Relaxed structures from a DFT study of an ordered monolayer of the amine C12H27N (R-NH2 → RNH2*, R = dodecyl) on bare anatase TiO2(101)

They can include metastable forms, forms that only their symmetry keeps from distorting, and reference structures, such as a clean host or a free molecule. Many lattices were held, and may come from another functional. Learned potentials proposed many of the starting structures, and made any amorphous part.

A slab (12 C, 27 H, 1 N, 32 O and 16 Ti atoms), relaxed in rev-vdW-DF2 with the first 12 atoms held:
88
Lattice="1.8875 5.1237 0 -7.5501 0 0 0 0 48" pbc="T T F"
O -3.777 1.525 1
O -0.002 1.525 1
O -5.664 3.627 1.66
O -1.889 3.627 1.66
Ti -3.776 3.12 1.878
Ti -0.001 3.12 1.878
Ti -3.777 0.345 2.408
Ti -0.002 0.345 2.408
O -3.777 5.083 2.402
O -0.002 5.083 2.402
O -3.776 2.171 3.378
O -0.001 2.171 3.378
O -5.665 5.035 4.47
O -1.89 5.032 4.477
Ti -3.778 1.65 5.336
Ti -0.003 1.661 5.34
O -5.664 2.067 5.392
O -1.891 2.068 5.393
O -3.778 3.566 5.978
O -0.002 3.564 5.978
Ti -5.662 3.95 6.031
Ti -1.892 3.942 6.056
O -3.773 0.616 6.892
O -0.006 0.617 6.888
O -5.666 3.528 8.012
O -1.892 3.519 8.031
Ti -3.777 0.175 8.857
Ti -0.002 0.198 8.864
O -5.663 0.582 8.917
O -1.891 0.572 8.941
O -3.778 2.07 9.524
O -0.003 2.073 9.51
Ti -5.659 2.481 9.554
Ti -1.895 2.459 9.622
O -5.649 4.24 10.43
O -1.898 4.244 10.434
O -5.69 1.997 11.517
O -1.875 1.997 11.568
Ti -1.876 3.81 12.437
Ti -5.667 3.83 12.468
O -3.775 4.197 12.493
O 0.006 4.24 12.465
Ti -5.665 1.049 13.022
O -3.796 0.566 13.222
Ti -1.894 1.037 13.183
O 0.02 0.52 13.304
O -5.688 2.653 13.935
O -1.836 2.72 13.952
H -0.182 4.301 15.201
N -1.979 0.199 15.292
H -2.628 4.453 15.439
H -1.051 0.378 15.686
H -3.473 1.649 15.673
C -3.06 0.75 16.163
C -2.274 4.85 16.406
H -4.915 3.962 16.499
H -5.791 1.135 16.649
H -1.85 3.979 16.943
H -2.63 1.075 17.128
C -5.343 0.283 17.199
C -4.52 4.338 17.465
H 0.404 3.388 17.679
H -0.491 0.581 17.892
H -4.04 3.465 17.949
H -4.989 0.696 18.165
C -5.667 4.822 18.353
C 0.837 3.742 18.637
H -1.741 2.746 18.9
H -6.21 2.861 19.08
H -0.788 5.088 19.127
H -7.14 0.064 19.313
C -0.286 4.205 19.566
C -1.331 3.126 19.857
H -3.927 2.161 20.059
H -2.963 4.491 20.246
H -0.842 2.26 20.342
H 0.152 4.555 20.522
C -2.481 3.622 20.735
C -3.536 2.552 21.02
H -6.157 1.587 21.168
H -5.167 3.926 21.366
H -3.057 1.69 21.525
H -2.075 4.001 21.693
C -4.705 3.056 21.868
C -5.765 1.983 22.119
H -5.345 1.132 22.68
H -6.618 2.377 22.694
H -4.319 3.432 22.834

A slab (12 C, 27 H, 1 N, 32 O and 16 Ti atoms), relaxed in rev-vdW-DF2 with the first 12 atoms held:
88
Lattice="1.8875 5.1237 0 -7.5501 0 0 0 0 48" pbc="T T F"
O -3.777 1.525 1
O -0.002 1.525 1
O -5.664 3.627 1.66
O -1.889 3.627 1.66
Ti -3.776 3.12 1.878
Ti -0.001 3.12 1.878
Ti -3.777 0.345 2.408
Ti -0.002 0.345 2.408
O -3.777 5.083 2.402
O -0.002 5.083 2.402
O -3.776 2.171 3.378
O -0.001 2.171 3.378
O -5.667 5.032 4.479
O -1.89 5.036 4.469
Ti -0.003 1.648 5.338
Ti -3.781 1.664 5.338
O -5.668 2.067 5.394
O -1.89 2.067 5.391
O -3.779 3.564 5.973
O -0.003 3.566 5.983
Ti -1.889 3.949 6.027
Ti -5.67 3.943 6.06
O -3.786 0.62 6.886
O 0.001 0.614 6.893
O -5.657 3.52 8.038
O -1.903 3.529 8.004
Ti -3.786 0.202 8.854
Ti 0 0.174 8.863
O -5.668 0.574 8.947
O -1.893 0.582 8.909
O -3.782 2.07 9.529
O -0.002 2.078 9.498
Ti -1.888 2.472 9.539
Ti -5.677 2.469 9.636
O -5.681 4.25 10.443
O -1.884 4.236 10.418
O -1.858 1.991 11.497
O -5.693 2.002 11.585
Ti -1.904 3.838 12.424
Ti -5.669 3.803 12.476
O -3.785 4.24 12.458
O -0.006 4.198 12.499
Ti -1.881 1.056 13.011
O -3.759 0.545 13.215
Ti -5.667 1.029 13.191
O -0.027 0.547 13.307
O -1.953 2.663 13.902
O -5.617 2.71 13.98
H -3.705 4.265 15.205
N -5.613 0.167 15.295
H -1.132 4.458 15.374
H -6.537 0.409 15.666
H -4.129 1.586 15.775
C -4.53 0.649 16.198
C -1.523 4.751 16.362
H 1.167 3.967 16.463
H -1.851 1.065 16.794
H -1.936 3.821 16.798
C -2.275 0.144 17.243
H -4.953 0.894 17.189
C 0.727 4.237 17.444
H -4.123 3.467 17.683
H 0.285 3.3 17.839
H -7.187 0.544 18.027
H -2.675 0.443 18.232
C -5.737 4.72 18.406
C -4.618 3.704 18.644
H -1.954 2.944 18.919
H -5.063 2.752 18.996
H -5.031 0.016 19.317
H 1.347 4.98 19.376
C -3.574 4.177 19.657
C -2.441 3.175 19.886
H 0.228 2.446 20.111
H -2.866 2.218 20.247
H -0.971 4.63 20.521
H -4.071 4.395 20.621
C -1.386 3.666 20.878
C -0.242 2.673 21.087
H -5.095 1.927 21.295
H -0.655 1.712 21.455
H 1.24 4.126 21.687
H -1.868 3.884 21.85
C 0.83 3.167 22.059
C -5.585 2.163 22.254
H -5.963 1.215 22.671
H -4.813 2.547 22.94
H 0.361 3.395 23.034
